Relaxed structures from a DFT study of a Si dangling bond (backed by three C) near the interface of nitrided SiO2 on the polar faces of 4H-SiC

They can include metastable forms and reference structures, such as a clean host or a free molecule. Learned potentials proposed many of the starting structures, and made any amorphous part.

A reaction's end (C83FH3N13O62Si122, net moment 1 μB), relaxed in r2SCAN:
284
Lattice="11.0972 0 0 -0.4268 11.089 0 -0.4669 -0.38 26.8402" pbc="T T T"
C 7.989 0.705 0.548
C 2.031 2.06 0.715
C 3.291 7.289 0.694
C 0.212 7.949 0.683
C 10.135 2.941 0.798
C 6.345 6.516 0.754
N 5.009 1.379 0.925
C 1.22 5.059 0.864
N 8.379 8.788 0.886
N 5.41 9.568 0.866
N 2.454 10.251 0.941
N 10.548 10.972 0.897
N 7.099 3.609 0.971
N 4.198 4.285 0.972
N 9.255 5.825 1.004
Si 9.734 1.137 1.31
Si 5.032 7.854 1.28
Si 1.998 8.552 1.331
Si 10.05 9.29 1.294
Si 7.108 10.009 1.254
Si 1.581 0.325 1.361
Si 6.684 1.904 1.354
Si 3.762 2.589 1.363
Si 0.769 3.333 1.426
Si 8.781 4.137 1.431
Si 5.846 4.778 1.436
Si 2.949 5.516 1.427
Si 8.053 7.077 1.402
Si 4.143 10.759 1.362
Si -0.154 6.251 1.464
C 1.582 0.379 3.25
C 9.688 1.135 3.213
C 6.714 1.858 3.244
C 4.998 7.774 3.197
C 1.997 8.498 3.228
C 10.13 9.24 3.209
C 7.133 10.03 3.184
C 4.146 10.734 3.249
C 3.717 2.592 3.259
C 0.75 3.335 3.292
C 8.836 4.089 3.298
C 5.86 4.829 3.301
C 2.887 5.565 3.294
C -0.115 6.289 3.315
C 7.984 7.058 3.277
Si 8.842 10.488 3.845
Si 6.281 0.141 3.878
Si 3.292 0.871 3.891
Si 0.305 1.606 3.885
Si 8.411 2.354 3.889
Si 5.43 3.091 3.899
Si 2.458 3.83 3.913
Si 10.552 4.562 3.921
Si 7.561 5.33 3.92
Si 4.588 6.064 3.904
Si 1.596 6.788 3.906
Si 9.694 7.54 3.904
Si 6.704 8.299 3.858
Si 3.715 9.007 3.862
Si 0.726 9.739 3.872
C 6.28 0.139 5.78
C 3.295 0.874 5.786
C 0.305 1.608 5.776
C 8.416 2.352 5.782
C 5.436 3.095 5.788
C 2.452 3.835 5.796
C 10.553 4.57 5.8
C 7.562 5.326 5.801
C 4.585 6.065 5.792
C 1.593 6.792 5.796
C 9.693 7.538 5.79
C 6.7 8.284 5.768
C 3.716 9.005 5.771
C 0.732 9.738 5.771
C 8.841 10.481 5.752
Si 1.586 0.372 6.396
Si 9.695 1.111 6.391
Si 6.711 1.861 6.414
Si 3.732 2.602 6.41
Si 0.741 3.337 6.406
Si 8.838 4.085 6.404
Si 5.856 4.825 6.419
Si 2.881 5.565 6.413
Si -0.123 6.306 6.408
Si 7.983 7.052 6.415
Si 4.999 7.786 6.415
Si 2.013 8.515 6.419
Si 10.122 9.259 6.408
Si 7.133 10 6.403
Si 4.146 10.73 6.41
C 1.589 0.368 8.278
C 9.695 1.107 8.271
C 6.71 1.865 8.304
C 3.737 2.606 8.289
C 0.741 3.34 8.288
C 8.832 4.091 8.276
C 5.853 4.824 8.308
C 2.883 5.565 8.293
C -0.127 6.311 8.285
C 7.986 7.048 8.309
C 4.998 7.78 8.308
C 2.011 8.514 8.318
C 10.124 9.263 8.303
C 7.132 9.997 8.299
C 4.145 10.729 8.309
Si -0.112 -0.102 8.932
Si 7.991 0.632 8.931
Si 5.002 1.369 8.938
Si 2.038 2.082 8.887
Si 10.098 2.841 8.866
Si 7.136 3.596 8.934
Si 4.149 4.33 8.947
Si 1.169 5.098 8.89
Si 9.274 5.806 8.928
Si 6.277 6.549 8.942
Si 0.297 8.025 8.949
Si 8.417 8.776 8.938
Si 5.426 9.498 8.945
Si 3.293 7.282 8.954
Si 2.435 10.238 8.953
C 2.048 2.073 10.75
C 10.091 2.842 10.716
C -0.105 -0.092 10.839
C 7.993 0.639 10.828
C 4.997 1.369 10.835
C 7.142 3.602 10.83
C 1.17 5.111 10.753
C 9.278 5.802 10.829
C 6.281 6.548 10.84
C 8.421 8.783 10.834
C 5.42 9.489 10.849
C 4.151 4.332 10.857
C 3.284 7.274 10.862
C 0.285 8.022 10.86
C 2.428 10.233 10.867
Si 0.736 3.339 11.156
Si 9.713 1.151 11.436
Si 6.705 1.877 11.442
Si 8.869 4.068 11.44
Si 7.997 7.05 11.432
Si 1.593 0.399 11.503
Si 3.708 2.603 11.464
Si 5.869 4.826 11.481
Si 2.85 5.545 11.492
Si -0.117 6.281 11.489
Si 4.994 7.756 11.495
Si 1.99 8.498 11.49
Si 10.124 9.285 11.478
Si 7.127 10.004 11.457
Si 4.145 10.729 11.466
C 0.738 3.335 12.882
C 9.731 1.182 13.332
C 6.688 1.889 13.31
C 8.015 7.053 13.295
C 7.122 10.023 13.347
C 3.691 2.614 13.374
C 8.903 4.054 13.365
C 5.907 4.837 13.398
C 2.829 5.508 13.433
C -0.126 6.259 13.449
C 4.968 7.724 13.42
C 1.974 8.488 13.377
C 10.12 9.319 13.39
C 4.141 10.714 13.358
C 1.595 0.422 13.497
Si 0.36 1.845 13.904
Si 8.408 2.361 13.938
Si 2.217 3.741 13.897
Si -0.374 4.388 13.905
Si 7.664 5.335 13.93
Si 3.69 8.986 13.939
Si 8.818 10.569 13.95
Si 6.26 0.167 13.952
Si 3.337 0.891 14.011
Si 5.425 3.13 13.992
Si 9.681 7.591 13.961
Si 6.712 8.264 13.953
Si 4.555 5.967 14.063
Si 1.568 6.734 14.088
Si 0.728 9.748 14.073
C 0.735 3.311 15.205
O 3.636 0.968 15.637
O 8.382 2.193 15.577
O 7.943 5.466 15.55
O 3.495 8.929 15.563
O 8.602 10.78 15.581
N 6.302 0.426 15.687
O 4.547 5.684 15.706
N 9.5 7.799 15.681
N 5.367 3.105 15.753
N 0.755 9.433 15.824
N 1.616 6.791 15.872
Si 7.925 0.745 16.209
Si 5.058 1.464 16.296
H 0.719 3.285 16.294
Si 2.144 8.429 16.306
Si 8.954 6.355 16.443
Si 4.996 4.488 16.732
Si -0.602 8.798 16.702
O 10.304 5.474 16.771
F 6.915 9.236 16.988
Si 0.594 6.266 17.194
H 7.476 8.509 17.179
O 6.12 5.145 17.718
O 8.092 6.903 17.699
O 0.029 7.702 17.735
O 7.89 0.878 17.79
O 3.9 3.929 17.835
O 2.605 8.398 17.836
O 9.785 9.714 17.828
O 4.897 1.516 17.913
Si 6.819 6.33 18.549
O 1.16 5.66 18.61
Si 3.982 2.584 18.753
O 5.848 7.594 18.812
O 0.221 0.698 18.878
O 2.495 1.991 18.96
Si 9.987 10.48 19.235
Si 7.586 0.358 19.281
O 2.005 10.42 19.315
Si 2.434 8.862 19.361
O 5.972 10.338 19.384
Si 1.691 0.751 19.569
Si 5.479 8.834 19.799
O 8.525 10.773 19.78
O 7.481 5.763 19.892
Si 0.685 6.37 20.032
O 10.146 6.198 20.117
O 1.402 7.842 20.099
O 3.888 8.816 20.051
O 7.414 1.709 20.154
O 4.61 2.793 20.22
O -0.395 9.822 20.575
Si 8.82 5.493 20.756
O 8.94 3.868 20.887
O 1.437 0.855 21.181
O 6.183 8.444 21.195
Si 7.914 2.691 21.349
O 1.203 5.646 21.39
Si 5.122 2.61 21.739
Si 0.208 10.677 21.84
O 6.542 3.384 21.891
O 5.439 1.072 22.164
O 8.556 6.137 22.204
O 7.608 10.405 22.175
O 8.633 1.826 22.519
Si 6.603 9.204 22.539
O 10.528 0.061 22.787
O 3.982 3.12 22.751
O 1.257 9.9 22.804
Si 8.968 0.321 23.017
Si 1.297 5.779 22.995
O 5.324 9.822 23.302
O 2.349 6.92 23.441
Si 7.726 6.598 23.491
O 7.338 8.152 23.475
Si 5.279 0.25 23.551
O 1.831 4.371 23.553
O 6.394 5.692 23.662
O -0.099 6.127 23.722
O 3.714 0.229 23.87
Si 3.185 3.658 24.039
Si 2.036 10.355 24.16
O 8.613 0.007 24.582
O 4.593 7.312 24.688
O 6.133 0.896 24.79
O 4.199 4.675 24.783
Si 5.297 5.855 24.828
O 8.637 6.509 24.803
Si 2.996 7.521 24.787
O 2.58 9.057 24.929
O 1.506 0.124 25.13
O 2.65 2.528 25.066
Si 10.132 6.045 25.09
O -0.052 2.15 25.206
O 8.275 2.371 25.349
Si 7.598 0.874 25.52
O 10.001 4.464 25.459
Si 1.426 1.648 25.681
Si 9.741 2.909 25.821
O 2.53 6.7 26.117
O -0.288 7.146 26.111
O 6.134 5.861 26.204
H 0.8 4.684 26.614

A reaction's end (C83FH3N13O62Si122, net moment 1 μB), relaxed in r2SCAN:
284
Lattice="11.0972 0 0 -0.4268 11.089 0 -0.4669 -0.38 26.8402" pbc="T T T"
C 7.985 0.702 0.547
C 2.026 2.06 0.713
C 3.286 7.289 0.695
C 0.207 7.949 0.684
C 10.128 2.94 0.796
C 6.341 6.516 0.753
N 5.005 1.379 0.923
C 1.215 5.059 0.863
N 8.374 8.788 0.887
N 5.405 9.568 0.866
N 2.449 10.252 0.941
N 10.543 10.972 0.897
N 7.094 3.609 0.97
N 4.192 4.286 0.972
N 9.25 5.826 1.005
Si 9.728 1.137 1.309
Si 5.027 7.854 1.278
Si 1.993 8.552 1.33
Si 10.045 9.29 1.294
Si 7.103 10.009 1.255
Si 1.576 0.326 1.36
Si 6.68 1.904 1.351
Si 3.757 2.59 1.361
Si 0.763 3.333 1.424
Si 8.776 4.137 1.429
Si 5.841 4.779 1.434
Si 2.943 5.516 1.426
Si 8.048 7.078 1.403
Si 4.138 10.76 1.361
Si -0.159 6.251 1.464
C 1.577 0.38 3.249
C 9.683 1.136 3.213
C 6.709 1.859 3.242
C 4.993 7.775 3.196
C 1.992 8.499 3.228
C 10.125 9.241 3.209
C 7.128 10.031 3.185
C 4.141 10.736 3.248
C 3.712 2.594 3.258
C 0.745 3.336 3.291
C 8.831 4.09 3.297
C 5.855 4.831 3.301
C 2.882 5.566 3.293
C -0.12 6.29 3.316
C 7.979 7.059 3.278
Si 8.837 10.489 3.844
Si 6.276 0.142 3.877
Si 3.287 0.872 3.89
Si 0.299 1.607 3.884
Si 8.406 2.356 3.888
Si 5.425 3.092 3.898
Si 2.453 3.831 3.911
Si 10.546 4.564 3.921
Si 7.556 5.331 3.92
Si 4.583 6.065 3.903
Si 1.59 6.789 3.906
Si 9.689 7.541 3.904
Si 6.699 8.3 3.858
Si 3.71 9.008 3.862
Si 0.721 9.741 3.872
C 6.276 0.141 5.779
C 3.29 0.877 5.785
C 0.3 1.611 5.776
C 8.412 2.355 5.782
C 5.431 3.097 5.787
C 2.447 3.838 5.795
C 10.548 4.572 5.8
C 7.557 5.328 5.801
C 4.58 6.067 5.791
C 1.587 6.794 5.797
C 9.687 7.54 5.791
C 6.694 8.286 5.768
C 3.711 9.007 5.771
C 0.727 9.739 5.771
C 8.836 10.483 5.752
Si 1.581 0.374 6.396
Si 9.69 1.114 6.391
Si 6.706 1.864 6.413
Si 3.727 2.604 6.409
Si 0.736 3.339 6.405
Si 8.833 4.088 6.405
Si 5.851 4.828 6.419
Si 2.875 5.567 6.413
Si -0.129 6.308 6.409
Si 7.978 7.053 6.416
Si 4.994 7.787 6.415
Si 2.007 8.517 6.419
Si 10.117 9.262 6.408
Si 7.128 10.002 6.403
Si 4.141 10.733 6.409
C 1.584 0.37 8.277
C 9.69 1.11 8.271
C 6.705 1.868 8.303
C 3.732 2.609 8.288
C 0.736 3.342 8.287
C 8.827 4.095 8.279
C 5.847 4.827 8.309
C 2.877 5.568 8.293
C -0.134 6.314 8.287
C 7.98 7.051 8.311
C 4.993 7.783 8.309
C 2.006 8.517 8.319
C 10.119 9.265 8.304
C 7.127 10 8.299
C 4.139 10.733 8.307
Si -0.117 -0.1 8.932
Si 7.986 0.636 8.93
Si 4.997 1.373 8.937
Si 2.034 2.085 8.887
Si 10.094 2.844 8.864
Si 7.13 3.599 8.934
Si 4.144 4.333 8.947
Si 1.163 5.101 8.889
Si 9.266 5.812 8.934
Si 6.272 6.552 8.945
Si 8.412 8.777 8.939
Si 5.42 9.502 8.943
Si 3.288 7.286 8.955
Si 0.292 8.028 8.95
Si 2.429 10.242 8.952
C 2.044 2.076 10.749
C 10.087 2.844 10.714
C -0.109 -0.09 10.839
C 7.989 0.644 10.827
C 4.992 1.374 10.833
C 7.136 3.605 10.83
C 1.164 5.114 10.75
C 9.269 5.811 10.84
C 6.274 6.552 10.846
C 8.414 8.786 10.835
C 5.414 9.494 10.844
C 4.145 4.336 10.858
C 3.279 7.279 10.864
C 0.28 8.025 10.861
C 2.424 10.237 10.865
Si 0.732 3.342 11.154
Si 9.71 1.153 11.436
Si 6.699 1.881 11.443
Si 8.865 4.07 11.438
Si 7.988 7.057 11.448
Si 7.121 10.012 11.448
Si 1.589 0.402 11.504
Si 3.703 2.608 11.466
Si 5.862 4.827 11.484
Si 2.843 5.55 11.492
Si -0.12 6.284 11.492
Si 4.985 7.762 11.492
Si 1.984 8.505 11.491
Si 10.119 9.288 11.48
Si 4.14 10.735 11.463
C 0.736 3.337 12.878
C 9.727 1.18 13.334
C 6.684 1.891 13.313
C 7.991 7.076 13.329
C 7.113 10.022 13.332
C 3.687 2.619 13.378
C 8.901 4.056 13.35
C 5.902 4.828 13.404
C 2.825 5.517 13.423
C -0.127 6.261 13.446
C 4.97 7.744 13.425
C 1.968 8.497 13.377
C 10.113 9.319 13.393
C 4.137 10.725 13.354
C 1.591 0.425 13.497
Si 6.256 0.169 13.949
Si 0.359 1.848 13.902
Si 8.407 2.367 13.929
Si 2.213 3.75 13.895
Si -0.376 4.39 13.902
Si 7.665 5.335 13.943
Si 6.693 8.296 13.949
Si 3.681 9.001 13.936
Si 8.808 10.564 13.947
Si 3.332 0.896 14.013
Si 5.42 3.126 14.001
Si 9.684 7.59 13.97
Si 4.554 5.967 14.076
Si 1.571 6.743 14.088
Si 0.718 9.755 14.079
C 0.733 3.308 15.2
H 6.2 6.512 15.255
O 8.054 5.39 15.546
O 3.637 0.967 15.64
O 8.388 2.197 15.57
F 6.701 8.473 15.551
O 3.49 8.965 15.56
O 8.567 10.753 15.581
N 6.305 0.413 15.693
O 4.401 5.605 15.712
N 9.539 7.762 15.683
N 5.374 3.094 15.766
N 0.74 9.446 15.831
N 1.644 6.818 15.868
Si 7.927 0.756 16.198
Si 5.059 1.454 16.304
H 0.714 3.282 16.288
Si 2.14 8.459 16.303
Si 9.037 6.304 16.45
Si 4.978 4.471 16.748
O 10.406 5.44 16.739
Si -0.611 8.779 16.712
Si 0.649 6.271 17.197
O 6.11 5.199 17.668
O 0.053 7.697 17.743
O 7.921 0.867 17.779
O 8.243 6.753 17.753
O 2.6 8.443 17.832
O 9.753 9.684 17.837
O 4.905 1.497 17.922
O 3.918 3.911 17.871
Si 6.883 6.343 18.509
O 1.201 5.67 18.622
O 5.977 7.673 18.694
O 0.292 0.635 18.833
Si 4.004 2.564 18.779
O 2.518 1.981 18.999
Si 10.012 10.462 19.227
Si 7.628 0.384 19.284
O 6.036 10.338 19.336
Si 2.482 8.853 19.376
O 2.092 10.421 19.413
Si 1.722 0.731 19.594
Si 5.551 8.83 19.746
O 9.009 -0.239 19.803
O 7.44 5.776 19.913
Si 0.696 6.377 20.034
O 3.962 8.762 20.003
O 7.418 1.734 20.145
O 10.153 6.207 20.111
O 1.444 7.838 20.111
O 4.645 2.788 20.235
O -0.379 9.793 20.565
Si 8.81 5.514 20.741
O 8.94 3.887 20.874
O 6.24 8.436 21.148
O 1.398 0.857 21.191
Si 7.932 2.704 21.35
O 1.198 5.646 21.395
Si 5.143 2.606 21.757
Si 0.203 10.653 21.838
O 6.562 3.376 21.922
O 5.45 1.062 22.163
O 8.564 6.148 22.199
O 7.582 10.428 22.164
O 8.669 1.828 22.502
Si 6.603 9.199 22.509
O 10.519 0.008 22.79
O 3.996 3.111 22.762
O 1.263 9.889 22.799
Si 8.967 0.317 23.008
Si 1.299 5.776 22.998
O 5.302 9.795 23.255
O 2.35 6.919 23.444
Si 5.278 0.225 23.538
O 1.839 4.368 23.55
Si 7.729 6.608 23.482
O 7.34 8.163 23.46
O 6.394 5.705 23.658
O -0.096 6.119 23.73
O 3.715 0.22 23.865
Si 3.191 3.657 24.042
Si 2.034 10.351 24.157
O 8.616 0.002 24.575
O 4.591 7.316 24.697
O 6.134 0.856 24.784
O 4.204 4.677 24.785
Si 5.3 5.86 24.827
O 8.636 6.521 24.797
Si 2.993 7.521 24.79
O 2.574 9.056 24.935
O 1.504 0.127 25.122
O 2.651 2.528 25.07
Si 10.126 6.045 25.09
O -0.055 2.153 25.204
O 8.267 2.362 25.346
Si 7.597 0.86 25.515
O 9.983 4.463 25.459
Si 1.422 1.649 25.677
Si 9.732 2.906 25.817
O 2.525 6.698 26.118
O -0.293 7.144 26.114
O 6.138 5.863 26.204
H 0.792 4.685 26.613

A reaction's end (C83FH3N13O62Si122, net moment 1 μB), relaxed in r2SCAN:
284
Lattice="11.0972 0 0 -0.4268 11.089 0 -0.4669 -0.38 26.8402" pbc="T T T"
C 7.987 0.704 0.547
C 2.03 2.059 0.713
C 3.289 7.289 0.693
C 0.211 7.948 0.682
C 10.133 2.939 0.797
C 6.343 6.515 0.753
N 5.007 1.378 0.924
C 1.219 5.058 0.864
N 8.376 8.787 0.885
N 5.407 9.567 0.865
N 2.452 10.25 0.941
N 10.546 10.971 0.896
N 7.097 3.608 0.97
N 4.195 4.285 0.972
N 9.252 5.824 1.004
Si 9.731 1.136 1.308
Si 5.03 7.853 1.278
Si 1.996 8.551 1.329
Si 10.048 9.289 1.292
Si 7.105 10.009 1.253
Si 1.579 0.325 1.359
Si 6.682 1.903 1.352
Si 3.76 2.589 1.361
Si 0.767 3.332 1.425
Si 8.779 4.136 1.429
Si 5.844 4.777 1.435
Si 2.947 5.515 1.425
Si 8.051 7.076 1.401
Si 4.141 10.759 1.36
Si -0.156 6.25 1.463
C 1.579 0.379 3.249
C 9.685 1.134 3.213
C 6.711 1.858 3.243
C 4.995 7.774 3.196
C 1.994 8.498 3.227
C 10.127 9.239 3.207
C 7.13 10.03 3.184
C 4.143 10.734 3.248
C 3.714 2.592 3.258
C 0.748 3.334 3.291
C 8.833 4.089 3.296
C 5.857 4.829 3.301
C 2.884 5.564 3.293
C -0.118 6.288 3.314
C 7.982 7.058 3.276
Si 8.839 10.488 3.843
Si 6.278 0.141 3.876
Si 3.289 0.87 3.89
Si 0.301 1.605 3.883
Si 8.408 2.354 3.887
Si 5.427 3.091 3.898
Si 2.455 3.83 3.911
Si 10.549 4.562 3.92
Si 7.558 5.329 3.919
Si 4.585 6.064 3.903
Si 1.593 6.787 3.905
Si 9.691 7.539 3.902
Si 6.701 8.298 3.857
Si 3.712 9.007 3.861
Si 0.723 9.739 3.871
C 6.276 0.139 5.779
C 3.291 0.874 5.785
C 0.301 1.609 5.776
C 8.413 2.352 5.781
C 5.433 3.095 5.787
C 2.448 3.835 5.795
C 10.549 4.57 5.799
C 7.558 5.326 5.8
C 4.581 6.065 5.791
C 1.589 6.792 5.795
C 9.689 7.538 5.79
C 6.696 8.284 5.767
C 3.712 9.005 5.77
C 0.728 9.738 5.77
C 8.837 10.481 5.751
Si 1.582 0.372 6.395
Si 9.69 1.111 6.39
Si 6.707 1.861 6.412
Si 3.728 2.602 6.409
Si 0.736 3.337 6.405
Si 8.834 4.085 6.403
Si 5.853 4.825 6.418
Si 2.877 5.565 6.412
Si -0.127 6.306 6.406
Si 7.979 7.051 6.414
Si 4.995 7.786 6.413
Si 2.008 8.515 6.417
Si 10.118 9.26 6.406
Si 7.129 10 6.402
Si 4.142 10.73 6.408
C 1.584 0.368 8.277
C 9.69 1.107 8.271
C 6.706 1.865 8.303
C 3.732 2.606 8.289
C 0.736 3.34 8.287
C 8.827 4.09 8.276
C 5.848 4.824 8.308
C 2.878 5.565 8.292
C -0.132 6.312 8.283
C 7.981 7.048 8.308
C 4.992 7.781 8.307
C 2.005 8.515 8.317
C 10.119 9.263 8.302
C 7.127 9.998 8.298
C 4.139 10.73 8.308
Si -0.117 -0.102 8.932
Si 7.986 0.633 8.93
Si 4.997 1.37 8.936
Si 2.033 2.083 8.886
Si 10.093 2.841 8.866
Si 7.131 3.596 8.934
Si 4.144 4.33 8.946
Si 1.164 5.099 8.889
Si 9.269 5.806 8.927
Si 6.271 6.55 8.941
Si 0.291 8.025 8.947
Si 8.412 8.776 8.935
Si 5.42 9.498 8.943
Si 3.287 7.283 8.953
Si 2.429 10.239 8.95
C 2.042 2.073 10.749
C 10.085 2.84 10.717
C -0.112 -0.092 10.84
C 7.987 0.639 10.829
C 4.991 1.371 10.834
C 7.137 3.602 10.831
C 1.164 5.111 10.752
C 9.273 5.802 10.827
C 6.273 6.549 10.839
C 8.413 8.784 10.831
C 5.413 9.489 10.847
C 4.145 4.333 10.856
C 3.278 7.275 10.861
C 0.277 8.022 10.858
C 2.421 10.234 10.864
Si 0.731 3.34 11.156
Si 9.707 1.149 11.438
Si 6.699 1.878 11.441
Si 8.865 4.069 11.439
Si 7.991 7.05 11.429
Si 1.587 0.399 11.501
Si 3.702 2.606 11.462
Si 5.863 4.828 11.48
Si 2.844 5.547 11.492
Si -0.123 6.281 11.489
Si 4.986 7.757 11.497
Si 1.982 8.499 11.486
Si 10.116 9.285 11.477
Si 7.119 10.002 11.453
Si 4.138 10.73 11.46
C 0.731 3.336 12.881
C 9.723 1.179 13.341
C 6.682 1.892 13.316
C 8.01 7.052 13.287
C 7.111 10.022 13.343
C 3.685 2.617 13.374
C 8.899 4.056 13.363
C 5.901 4.839 13.397
C 2.822 5.51 13.433
C -0.131 6.26 13.448
C 4.958 7.727 13.424
C 1.961 8.492 13.371
C 10.107 9.318 13.388
C 4.134 10.718 13.353
C 1.588 0.422 13.495
Si 6.253 0.169 13.931
Si 0.357 1.847 13.905
Si 8.405 2.367 13.933
Si 2.21 3.744 13.896
Si -0.377 4.391 13.909
Si 7.66 5.338 13.93
Si 3.674 8.989 13.932
Si 3.329 0.893 14.006
Si 5.417 3.137 13.989
Si 9.672 7.589 13.964
Si 6.708 8.257 13.955
Si 8.804 10.562 13.951
Si 4.548 5.969 14.066
Si 1.563 6.741 14.088
Si 0.711 9.75 14.074
C 0.732 3.308 15.204
O 7.938 5.466 15.546
O 3.633 0.972 15.635
O 8.374 2.205 15.579
O 3.457 8.977 15.552
O 8.557 10.757 15.588
N 6.293 0.408 15.701
O 4.543 5.679 15.707
N 9.481 7.795 15.676
N 5.373 3.107 15.752
N 0.72 9.441 15.823
N 1.622 6.811 15.867
Si 7.936 0.768 16.212
Si 5.039 1.487 16.3
H 0.718 3.283 16.293
Si 2.118 8.454 16.304
Si 8.959 6.344 16.447
H 5.803 9.99 16.393
Si 5.01 4.498 16.741
O 10.336 5.467 16.708
Si -0.639 8.792 16.705
F 6.047 9.139 16.764
Si 0.596 6.271 17.181
O 6.137 5.141 17.716
O 0.017 7.7 17.728
O 7.884 0.843 17.791
O 3.912 3.928 17.837
O 8.194 6.791 17.77
O 2.584 8.44 17.829
O 9.757 9.713 17.835
O 4.897 1.516 17.916
O 1.157 5.665 18.6
Si 6.871 6.311 18.556
O 0.275 0.668 18.845
Si 3.996 2.594 18.768
O 5.908 7.57 18.825
O 2.513 2 18.99
Si 10.012 10.479 19.231
Si 7.613 0.362 19.307
Si 2.459 8.864 19.369
O 6.032 10.312 19.394
O 2.064 10.432 19.381
Si 1.716 0.75 19.588
O 9.007 -0.241 19.81
Si 5.521 8.805 19.792
O 7.466 5.72 19.929
Si 0.689 6.373 20.026
O 3.926 8.788 20.022
O 10.152 6.196 20.125
O 1.42 7.84 20.094
O 7.415 1.726 20.152
O 4.641 2.805 20.224
O -0.374 9.81 20.565
Si 8.826 5.489 20.768
O 8.965 3.865 20.915
O 1.409 0.868 21.19
O 6.186 8.423 21.21
Si 7.931 2.691 21.361
O 1.212 5.648 21.384
Si 5.14 2.61 21.748
Si 0.209 10.667 21.84
O 6.56 3.375 21.918
O 5.444 1.065 22.16
O 8.57 6.147 22.214
O 7.598 10.397 22.172
O 8.65 1.808 22.516
Si 6.599 9.194 22.547
O 10.525 0.017 22.795
O 3.992 3.114 22.753
O 1.272 9.899 22.797
Si 8.969 0.301 23.016
Si 1.303 5.778 22.989
O 5.321 9.816 23.308
O 2.353 6.92 23.44
O 1.838 4.369 23.544
Si 7.732 6.6 23.497
O 7.34 8.155 23.494
Si 5.281 0.247 23.55
O 6.399 5.693 23.663
O -0.092 6.122 23.722
O 3.717 0.233 23.871
Si 3.189 3.656 24.037
Si 2.041 10.354 24.157
O 8.608 -0.004 24.583
O 4.595 7.311 24.691
O 6.133 0.896 24.788
O 4.202 4.674 24.782
Si 5.301 5.854 24.826
O 8.641 6.506 24.81
Si 2.998 7.521 24.786
O 2.584 9.057 24.929
O 1.508 0.123 25.126
O 2.65 2.529 25.066
Si 10.137 6.042 25.088
O -0.052 2.145 25.204
O 8.276 2.366 25.346
Si 7.598 0.87 25.517
O 10.004 4.46 25.459
Si 1.427 1.646 25.678
Si 9.742 2.905 25.818
O 2.53 6.7 26.116
O -0.283 7.143 26.111
O 6.135 5.859 26.205
H 0.798 4.683 26.614
